Relaxed crystal structures

Fe4Si (I4/m), relaxed in r2SCAN:
{"group": "I4/m", "cell": {"a": 5.484, "c": 3.854}, "sites": [["Fe", "8h", 0.2039, 0.3952, 0], ["Si", "2a", 0, 0, 0]]}

Cr4Re (I4/m), relaxed in r2SCAN:
{"group": "I4/m", "cell": {"a": 6.609, "c": 2.947}, "sites": [["Cr", "8h", 0.1973, 0.3983, 0], ["Re", "2a", 0, 0, 0]]}
